Relaxed point defects in ScHf3TaC5 (R-3m)

Each is one defect in a periodic cell, named by the atoms that it adds and removes. Nearby atoms may have rearranged, and its site needn't be the most stable one. Unless it was free, the lattice is the bulk crystal's, which may come from another functional.

O in place of one C atom (C69Hf42OSc14Ta14), relaxed in r2SCAN:
140
Lattice="-8.1242 -2.8143 0 6.4994 -5.6286 0 1.6248 0.9381 26.7598" pbc="T T T"
C -0.028 -5.641 0.006
C 3.278 -5.647 0.007
O -8.123 -2.813 0.001
C 1.63 -2.782 0.006
Sc -1.625 -6.574 1.342
Sc -3.248 -3.752 1.349
Sc -6.503 -3.746 1.342
Sc -1.615 -0.935 1.342
Sc 1.633 -6.564 1.365
Sc 0.001 -3.758 1.365
Sc 3.247 -3.748 1.365
C -0.008 -7.509 2.786
C -4.872 -4.692 2.806
C -1.621 -4.689 2.805
C 1.627 -4.69 2.804
C 4.885 -4.697 2.786
C -3.249 -1.875 2.806
C 0.003 -1.865 2.786
Hf -3.245 -5.627 4.009
Hf -0.003 -5.628 4.014
Hf 3.254 -5.633 4.014
Hf -4.873 -2.817 4.009
Hf -1.625 -2.812 4.009
Hf 1.629 -2.81 4.014
Hf 0.002 0 4.016
C -1.622 -6.566 5.481
C 1.626 -6.567 5.482
C -3.247 -3.752 5.48
C 0.002 -3.751 5.482
C 3.253 -3.752 5.482
C -1.622 -0.937 5.481
C 1.627 -0.937 5.481
Ta 0.005 -7.505 6.692
Ta -4.874 -4.687 6.693
Ta -1.624 -4.692 6.693
Ta 1.627 -4.689 6.696
Ta 4.876 -4.687 6.692
Ta -3.244 -1.875 6.693
Ta 0 -1.877 6.692
C -3.246 -5.627 7.969
C 0.003 -5.626 7.968
C 3.251 -5.628 7.968
C -4.873 -2.814 7.969
C -1.623 -2.812 7.969
C 1.628 -2.814 7.968
C 0.002 0.001 7.97
Hf -1.623 -6.566 9.358
Hf 1.628 -6.566 9.358
Hf -3.247 -3.751 9.357
Hf 0.002 -3.751 9.358
Hf 3.252 -3.751 9.358
Hf -1.622 -0.937 9.358
Hf 1.627 -0.936 9.358
C 0.002 -7.504 10.672
C -4.872 -4.689 10.673
C -1.623 -4.689 10.673
C 1.627 -4.689 10.673
C 4.876 -4.689 10.672
C -3.247 -1.875 10.673
C 0.002 -1.875 10.673
Hf -3.247 -5.627 12.041
Hf 0.002 -5.627 12.041
Hf 3.252 -5.628 12.041
Hf -4.872 -2.813 12.041
Hf -1.623 -2.813 12.041
Hf 1.627 -2.813 12.041
Hf 0.002 0.001 12.041
C -1.623 -6.566 13.381
C 1.627 -6.565 13.381
C -3.248 -3.751 13.38
C 0.002 -3.751 13.381
C 3.252 -3.751 13.381
C -1.623 -0.937 13.38
C 1.627 -0.937 13.381
Hf 0.002 -7.504 14.72
Hf -1.623 -4.689 14.72
Hf 1.627 -4.69 14.72
Hf 4.876 -4.689 14.72
Hf -3.248 -1.875 14.72
Hf 0.002 -1.875 14.72
Hf 3.251 -1.875 14.72
C 0.002 -5.627 16.089
C 3.251 -5.628 16.088
C -4.872 -2.813 16.089
C -1.623 -2.813 16.088
C 1.627 -2.813 16.088
C 4.876 -2.813 16.088
C 0.002 0.001 16.089
Hf -1.623 -6.567 17.403
Hf 1.626 -6.566 17.403
Hf -3.248 -3.752 17.403
Hf 0.002 -3.751 17.403
Hf 3.251 -3.751 17.404
Hf -1.624 -0.937 17.403
Hf 1.627 -0.937 17.403
C 0.001 -7.504 18.791
C -1.624 -4.689 18.793
C 1.627 -4.69 18.792
C 4.877 -4.689 18.792
C -3.247 -1.875 18.793
C 0.001 -1.876 18.793
C 3.25 -1.875 18.792
Ta 0.003 -5.626 20.069
Ta 3.248 -5.628 20.068
Ta -4.873 -2.816 20.069
Ta -1.623 -2.813 20.065
Ta 1.628 -2.811 20.068
Ta 4.877 -2.816 20.068
Ta -0.001 0.002 20.069
C -1.623 -6.566 21.28
C 1.626 -6.566 21.28
C -3.249 -3.751 21.279
C 0.001 -3.752 21.279
C 3.251 -3.751 21.281
C -1.623 -0.936 21.279
C 1.626 -0.937 21.28
Hf 0.001 -7.503 22.745
Hf -1.626 -4.693 22.747
Hf -3.251 -1.87 22.747
Hf 0.006 -1.875 22.747
Hf 1.629 -4.691 22.752
Hf 4.876 -4.686 22.752
Hf 3.248 -1.876 22.752
C 0 -5.638 23.975
C 3.253 -5.628 23.955
C -4.882 -2.807 23.975
C -1.624 -2.813 23.957
C 1.625 -2.814 23.956
C 4.875 -2.811 23.955
C 0.011 0.006 23.975
Sc 1.618 -6.568 25.419
Sc -3.243 -3.755 25.396
Sc 3.251 -3.751 25.412
Sc 6.506 -3.757 25.419
Sc 0.002 -3.745 25.396
Sc -1.629 -0.939 25.396
Sc 1.628 -0.929 25.419
C -1.627 -4.721 26.755
C -3.275 -1.856 26.755
C 0.032 -1.862 26.755
